Relaxed structures from a DFT study of the Si adatom on Rh/Si-terminated MnP-type RhSi(101)

They can include metastable forms and reference structures, such as a clean host or a free molecule. Learned potentials proposed many of the starting structures, and made any amorphous part.

A slab (Rh40Si41), relaxed in r2SCAN with the first 32 atoms held:
81
Lattice="6.1796 -8.4515 0 6.1796 8.4515 0 0 0 24" pbc="T T F"
Rh 5.407 -4.42 6.5
Rh 8.497 -4.42 6.5
Rh 0.772 -0.209 6.517
Rh 3.862 -0.209 6.517
Rh 6.952 -0.209 6.517
Rh 10.042 -0.209 6.517
Rh 5.407 4.032 6.5
Rh 8.497 4.032 6.5
Si 5.407 -6.827 6.746
Si 2.317 1.625 6.746
Si 5.407 1.625 6.746
Si 8.497 1.625 6.746
Si 2.317 -2.053 7.222
Si 5.407 -2.053 7.222
Si 8.497 -2.053 7.222
Si 5.407 6.398 7.222
Si 3.862 -3.938 8.284
Si 6.952 -3.938 8.284
Si 3.862 4.514 8.284
Si 6.952 4.514 8.284
Si 0.772 0.836 8.761
Si 3.862 0.836 8.761
Si 6.952 0.836 8.761
Si 10.042 0.836 8.761
Rh 5.407 -5.782 8.989
Rh 3.862 -1.571 9.007
Rh 6.952 -1.571 9.007
Rh 10.042 -1.571 9.007
Rh 2.317 2.67 8.989
Rh 5.407 2.67 8.989
Rh 8.497 2.67 8.989
Rh 6.952 6.88 9.007
Rh 3.816 -3.852 10.69
Rh 6.952 -3.875 10.69
Rh 2.317 0.407 10.704
Rh 5.417 0.376 10.69
Rh 8.487 0.376 10.69
Rh 11.588 0.407 10.704
Rh 3.908 4.599 10.69
Rh 6.952 4.607 10.693
Si 2.305 -1.994 10.932
Si 5.396 -2.045 10.904
Si 8.508 -2.045 10.904
Si 5.42 6.458 10.932
Si 5.377 -5.683 11.42
Si 5.442 2.729 11.36
Si 8.462 2.729 11.36
Si 2.348 2.768 11.419
Si 0.773 0.901 12.509
Si 3.883 0.863 12.478
Si 6.952 0.854 12.502
Si 10.021 0.863 12.478
Si 6.952 -2.859 12.892
Si 3.828 -2.833 12.929
Si 10.077 -2.832 12.929
Si 6.952 5.604 12.956
Rh 6.953 -5.226 13.195
Rh 2.284 -0.961 13.195
Rh 5.423 -1.038 13.154
Rh 8.481 -1.038 13.154
Rh 11.62 -0.962 13.195
Rh 3.983 3.241 13.165
Rh 6.952 3.221 13.162
Rh 9.921 3.241 13.165
Rh 5.477 -3.295 14.809
Rh 8.426 -3.295 14.809
Rh 4.004 0.867 14.815
Rh 6.952 0.917 14.849
Rh 9.9 0.867 14.815
Rh 5.415 5.169 14.799
Rh 8.489 5.169 14.799
Si 5.247 -5.878 14.881
Rh 0.773 0.953 14.902
Si 2.478 2.574 14.883
Si 5.469 2.746 15.093
Si 8.435 2.745 15.093
Si 3.879 -1.483 15.166
Si 10.025 -1.483 15.166
Si 6.952 -1.398 15.16
Si 6.952 7.022 15.197
Si 6.952 -4.801 16.151

A slab (Rh40Si41), relaxed in r2SCAN with the first 32 atoms held:
81
Lattice="6.1796 -8.4515 0 6.1796 8.4515 0 0 0 24" pbc="T T F"
Rh 5.407 -4.42 6.5
Rh 8.497 -4.42 6.5
Rh 0.772 -0.209 6.517
Rh 3.862 -0.209 6.517
Rh 6.952 -0.209 6.517
Rh 10.042 -0.209 6.517
Rh 5.407 4.032 6.5
Rh 8.497 4.032 6.5
Si 5.407 -6.827 6.746
Si 2.317 1.625 6.746
Si 5.407 1.625 6.746
Si 8.497 1.625 6.746
Si 2.317 -2.053 7.222
Si 5.407 -2.053 7.222
Si 8.497 -2.053 7.222
Si 5.407 6.398 7.222
Si 3.862 -3.938 8.284
Si 6.952 -3.938 8.284
Si 3.862 4.514 8.284
Si 6.952 4.514 8.284
Si 0.772 0.836 8.761
Si 3.862 0.836 8.761
Si 6.952 0.836 8.761
Si 10.042 0.836 8.761
Rh 5.407 -5.782 8.989
Rh 3.862 -1.571 9.007
Rh 6.952 -1.571 9.007
Rh 10.042 -1.571 9.007
Rh 2.317 2.67 8.989
Rh 5.407 2.67 8.989
Rh 8.497 2.67 8.989
Rh 6.952 6.88 9.007
Rh 6.941 -3.872 10.693
Rh 3.844 -3.839 10.69
Rh 2.317 0.395 10.709
Rh 5.442 0.383 10.681
Rh 8.497 0.382 10.691
Rh 11.552 0.383 10.681
Rh 3.873 4.579 10.693
Rh 6.971 4.613 10.69
Si 2.317 -1.99 10.946
Si 5.416 -2.025 10.928
Si 8.497 -2.041 10.914
Si 5.398 6.427 10.927
Si 5.358 -5.713 11.369
Si 5.456 2.739 11.369
Si 8.497 2.742 11.362
Si 2.317 2.765 11.466
Si 0.737 0.867 12.459
Si 3.898 0.867 12.459
Si 6.973 0.87 12.508
Si 10.021 0.87 12.508
Si 6.963 -2.893 12.935
Si 10.031 -2.894 12.935
Si 3.861 -2.818 12.941
Si 6.953 5.633 12.941
Rh 6.798 -5.251 13.179
Rh 5.48 -1.01 13.163
Rh 8.498 -1.027 13.164
Rh 11.514 -1.009 13.163
Rh 2.317 -0.943 13.234
Rh 4.017 3.2 13.179
Rh 7.011 3.243 13.157
Rh 9.984 3.243 13.157
Rh 8.497 -3.391 14.742
Rh 6.68 -7.531 14.833
Rh 5.4 -3.307 14.805
Rh 4.134 0.921 14.833
Rh 7.042 0.906 14.844
Rh 9.953 0.906 14.845
Si 2.317 2.569 14.819
Rh 5.415 5.144 14.805
Rh 8.497 5.179 14.808
Si 5.245 -5.687 15.107
Si 5.57 2.764 15.107
Si 8.497 2.759 15.085
Si 3.955 -1.489 15.193
Si 6.98 -1.477 15.185
Si 10.014 -1.478 15.185
Si 6.859 6.962 15.193
Si 2.317 0.196 16.066

A slab (Rh40Si41), relaxed in r2SCAN with the first 32 atoms held:
81
Lattice="6.1796 -8.4515 0 6.1796 8.4515 0 0 0 24" pbc="T T F"
Rh 5.407 -4.42 6.5
Rh 8.497 -4.42 6.5
Rh 0.772 -0.209 6.517
Rh 3.862 -0.209 6.517
Rh 6.952 -0.209 6.517
Rh 10.042 -0.209 6.517
Rh 5.407 4.032 6.5
Rh 8.497 4.032 6.5
Si 5.407 -6.827 6.746
Si 2.317 1.625 6.746
Si 5.407 1.625 6.746
Si 8.497 1.625 6.746
Si 2.317 -2.053 7.222
Si 5.407 -2.053 7.222
Si 8.497 -2.053 7.222
Si 5.407 6.398 7.222
Si 3.862 -3.938 8.284
Si 6.952 -3.938 8.284
Si 3.862 4.514 8.284
Si 6.952 4.514 8.284
Si 0.772 0.836 8.761
Si 3.862 0.836 8.761
Si 6.952 0.836 8.761
Si 10.042 0.836 8.761
Rh 5.407 -5.782 8.989
Rh 3.862 -1.571 9.007
Rh 6.952 -1.571 9.007
Rh 10.042 -1.571 9.007
Rh 2.317 2.67 8.989
Rh 5.407 2.67 8.989
Rh 8.497 2.67 8.989
Rh 6.952 6.88 9.007
Rh 3.863 -3.855 10.693
Rh 6.955 -3.851 10.69
Rh 2.317 0.391 10.698
Rh 5.387 0.387 10.689
Rh 8.497 0.383 10.69
Rh 11.607 0.387 10.689
Rh 3.859 4.601 10.69
Rh 6.951 4.597 10.693
Si 2.317 -2.019 10.919
Si 5.407 -2.019 10.924
Si 8.497 -2.016 10.929
Si 5.407 6.432 10.924
Si 5.42 -5.707 11.39
Si 2.317 2.748 11.385
Si 5.394 2.744 11.39
Si 8.497 2.746 11.388
Si 0.777 0.875 12.5
Si 3.858 0.875 12.5
Si 6.95 0.869 12.466
Si 10.044 0.868 12.466
Si 6.96 -2.851 12.935
Si 10.034 -2.851 12.935
Si 3.859 -2.848 12.93
Si 6.955 5.604 12.93
Rh 3.871 -5.234 13.161
Rh 6.968 -5.218 13.168
Rh 2.317 -0.998 13.176
Rh 5.412 -0.987 13.178
Rh 8.497 -0.992 13.193
Rh 11.582 -0.987 13.178
Rh 3.846 3.233 13.168
Rh 6.943 3.217 13.161
Rh 5.384 -3.318 14.784
Rh 8.497 -3.309 14.808
Rh 0.768 0.91 14.845
Rh 3.866 0.91 14.845
Rh 5.43 5.133 14.784
Rh 8.497 5.149 14.792
Rh 6.975 0.926 14.872
Rh 10.018 0.926 14.872
Si 5.426 -5.742 15.025
Si 2.317 2.707 15.046
Si 5.388 2.709 15.025
Si 8.497 2.765 15.013
Si 3.851 -1.455 15.181
Si 6.877 -1.52 15.156
Si 10.117 -1.52 15.156
Si 6.963 6.996 15.18
Si 8.497 -0.163 16.425

A slab (Rh40Si41), relaxed in r2SCAN with the first 32 atoms held:
81
Lattice="6.1796 -8.4515 0 6.1796 8.4515 0 0 0 24" pbc="T T F"
Rh 5.407 -4.42 6.5
Rh 8.497 -4.42 6.5
Rh 0.772 -0.209 6.517
Rh 3.862 -0.209 6.517
Rh 6.952 -0.209 6.517
Rh 10.042 -0.209 6.517
Rh 5.407 4.032 6.5
Rh 8.497 4.032 6.5
Si 5.407 -6.827 6.746
Si 2.317 1.625 6.746
Si 5.407 1.625 6.746
Si 8.497 1.625 6.746
Si 2.317 -2.053 7.222
Si 5.407 -2.053 7.222
Si 8.497 -2.053 7.222
Si 5.407 6.398 7.222
Si 3.862 -3.938 8.284
Si 6.952 -3.938 8.284
Si 3.862 4.514 8.284
Si 6.952 4.514 8.284
Si 0.772 0.836 8.761
Si 3.862 0.836 8.761
Si 6.952 0.836 8.761
Si 10.042 0.836 8.761
Rh 5.407 -5.782 8.989
Rh 3.862 -1.571 9.007
Rh 6.952 -1.571 9.007
Rh 10.042 -1.571 9.007
Rh 2.317 2.67 8.989
Rh 5.407 2.67 8.989
Rh 8.497 2.67 8.989
Rh 6.952 6.88 9.007
Rh 3.851 -3.858 10.7
Rh 6.952 -3.842 10.708
Rh 2.293 0.401 10.698
Rh 5.377 0.374 10.667
Rh 8.527 0.374 10.667
Rh 11.611 0.402 10.699
Rh 3.873 4.594 10.7
Rh 6.952 4.596 10.683
Si 2.317 -2.012 10.907
Si 5.413 -2.029 10.942
Si 8.491 -2.029 10.942
Si 5.408 6.439 10.907
Si 5.416 -5.681 11.414
Si 5.412 2.713 11.373
Si 8.492 2.714 11.373
Si 2.309 2.771 11.413
Si 6.952 0.809 12.443
Si 0.773 0.924 12.514
Si 3.849 0.871 12.486
Si 10.055 0.871 12.486
Si 3.841 -2.856 12.943
Si 10.063 -2.856 12.943
Si 6.952 5.579 12.893
Si 6.952 -2.786 13.072
Rh 6.952 3.187 13.13
Rh 6.953 -5.174 13.214
Rh 2.272 -0.984 13.177
Rh 5.331 -0.972 13.158
Rh 8.573 -0.972 13.158
Rh 11.633 -0.984 13.177
Rh 3.913 3.208 13.173
Rh 9.991 3.208 13.173
Rh 5.283 -3.282 14.795
Rh 8.621 -3.282 14.795
Rh 6.952 0.906 14.827
Rh 5.502 5.105 14.777
Rh 8.402 5.105 14.777
Rh 0.773 0.938 14.867
Rh 3.95 0.876 14.872
Rh 9.954 0.876 14.872
Si 5.366 -5.742 15.01
Si 2.359 2.71 15.011
Si 5.431 2.749 15.054
Si 8.472 2.749 15.054
Si 6.952 7.01 15.237
Si 3.504 -1.493 15.27
Si 10.399 -1.493 15.268
Si 5.739 -1.002 15.599
Si 8.165 -1.002 15.6

A slab (Rh40Si41), relaxed in r2SCAN with the first 32 atoms held:
81
Lattice="6.1796 -8.4515 0 6.1796 8.4515 0 0 0 24" pbc="T T F"
Rh 5.407 -4.42 6.5
Rh 8.497 -4.42 6.5
Rh 0.772 -0.209 6.517
Rh 3.862 -0.209 6.517
Rh 6.952 -0.209 6.517
Rh 10.042 -0.209 6.517
Rh 5.407 4.032 6.5
Rh 8.497 4.032 6.5
Si 5.407 -6.827 6.746
Si 2.317 1.625 6.746
Si 5.407 1.625 6.746
Si 8.497 1.625 6.746
Si 2.317 -2.053 7.222
Si 5.407 -2.053 7.222
Si 8.497 -2.053 7.222
Si 5.407 6.398 7.222
Si 3.862 -3.938 8.284
Si 6.952 -3.938 8.284
Si 3.862 4.514 8.284
Si 6.952 4.514 8.284
Si 0.772 0.836 8.761
Si 3.862 0.836 8.761
Si 6.952 0.836 8.761
Si 10.042 0.836 8.761
Rh 5.407 -5.782 8.989
Rh 3.862 -1.571 9.007
Rh 6.952 -1.571 9.007
Rh 10.042 -1.571 9.007
Rh 2.317 2.67 8.989
Rh 5.407 2.67 8.989
Rh 8.497 2.67 8.989
Rh 6.952 6.88 9.007
Rh 3.845 -3.864 10.69
Rh 6.934 -3.846 10.71
Rh 2.31 0.414 10.695
Rh 5.389 0.374 10.696
Rh 8.493 0.359 10.685
Rh 11.623 0.407 10.698
Rh 3.884 4.602 10.678
Rh 6.964 4.596 10.679
Si 2.315 -2.001 10.897
Si 8.482 -2.045 10.946
Si 5.424 6.446 10.897
Si 5.406 -2.028 10.958
Si 5.421 -5.681 11.416
Si 5.416 2.725 11.374
Si 8.474 2.698 11.367
Si 2.31 2.79 11.411
Si 6.94 0.791 12.51
Si 0.79 0.936 12.517
Si 3.855 0.893 12.492
Si 10.047 0.85 12.473
Si 3.788 -2.86 12.887
Si 10.125 -2.83 12.881
Si 6.973 5.582 12.901
Si 6.916 -2.793 13.108
Rh 3.904 3.244 13.148
Rh 6.953 3.198 13.126
Rh 9.972 3.185 13.147
Rh 2.274 -0.973 13.151
Rh 5.313 -1.025 13.191
Rh 8.55 -1.021 13.183
Rh 5.482 7.485 13.165
Rh 6.969 -5.154 13.252
Rh 5.162 -3.409 14.824
Rh 3.83 0.919 14.839
Rh 5.525 5.103 14.761
Rh 8.448 5.169 14.77
Rh 8.712 -3.289 14.858
Rh 0.761 0.94 14.867
Rh 9.96 0.872 14.868
Rh 7.044 1.006 14.857
Si 5.338 -5.788 15.037
Si 5.394 2.688 15.016
Si 3.839 -1.44 15.149
Si 2.354 2.731 15.051
Si 8.491 2.805 15.051
Si 10.409 -1.487 15.206
Si 7.016 7.025 15.22
Si 8.162 -0.866 15.636
Si 6.866 -2.836 16.151

A slab (Rh40Si41), relaxed in r2SCAN with the first 32 atoms held:
81
Lattice="6.1796 -8.4515 0 6.1796 8.4515 0 0 0 24" pbc="T T F"
Rh 5.407 -4.42 6.5
Rh 8.497 -4.42 6.5
Rh 0.772 -0.209 6.517
Rh 3.862 -0.209 6.517
Rh 6.952 -0.209 6.517
Rh 10.042 -0.209 6.517
Rh 5.407 4.032 6.5
Rh 8.497 4.032 6.5
Si 5.407 -6.827 6.746
Si 2.317 1.625 6.746
Si 5.407 1.625 6.746
Si 8.497 1.625 6.746
Si 2.317 -2.053 7.222
Si 5.407 -2.053 7.222
Si 8.497 -2.053 7.222
Si 5.407 6.398 7.222
Si 3.862 -3.938 8.284
Si 6.952 -3.938 8.284
Si 3.862 4.514 8.284
Si 6.952 4.514 8.284
Si 0.772 0.836 8.761
Si 3.862 0.836 8.761
Si 6.952 0.836 8.761
Si 10.042 0.836 8.761
Rh 5.407 -5.782 8.989
Rh 3.862 -1.571 9.007
Rh 6.952 -1.571 9.007
Rh 10.042 -1.571 9.007
Rh 2.317 2.67 8.989
Rh 5.407 2.67 8.989
Rh 8.497 2.67 8.989
Rh 6.952 6.88 9.007
Rh 3.852 -3.873 10.693
Rh 6.963 -3.873 10.693
Rh 2.352 0.383 10.681
Rh 5.407 0.382 10.691
Rh 8.462 0.383 10.681
Rh 11.586 0.395 10.709
Rh 3.881 4.613 10.69
Rh 6.934 4.613 10.69
Si 2.326 -2.025 10.928
Si 5.407 -2.042 10.914
Si 8.488 -2.025 10.927
Si 5.407 6.462 10.946
Si 2.367 2.739 11.369
Si 5.407 2.741 11.362
Si 8.448 2.739 11.37
Si 5.407 -5.686 11.466
Si 0.807 0.867 12.459
Si 3.883 0.87 12.508
Si 6.932 0.87 12.508
Si 10.007 0.867 12.459
Si 3.873 -2.893 12.935
Si 6.941 -2.894 12.935
Si 10.043 -2.819 12.941
Si 6.95 5.633 12.941
Rh 7.106 -5.252 13.178
Rh 2.39 -1.01 13.163
Rh 5.409 -1.027 13.164
Rh 8.424 -1.01 13.163
Rh 11.586 -0.943 13.234
Rh 3.92 3.243 13.157
Rh 6.894 3.243 13.157
Rh 9.888 3.2 13.179
Rh 5.407 -3.392 14.742
Si 5.407 -5.885 14.819
Rh 8.504 -3.308 14.805
Rh 1.046 0.92 14.832
Rh 3.952 0.906 14.844
Rh 6.863 0.906 14.845
Rh 9.769 0.919 14.833
Rh 8.49 5.144 14.805
Rh 5.407 5.179 14.809
Si 2.48 2.764 15.107
Si 5.408 2.759 15.085
Si 8.335 2.764 15.107
Si 3.89 -1.478 15.185
Si 6.924 -1.478 15.185
Si 9.948 -1.49 15.193
Si 7.045 6.962 15.194
Si 11.587 0.194 16.065
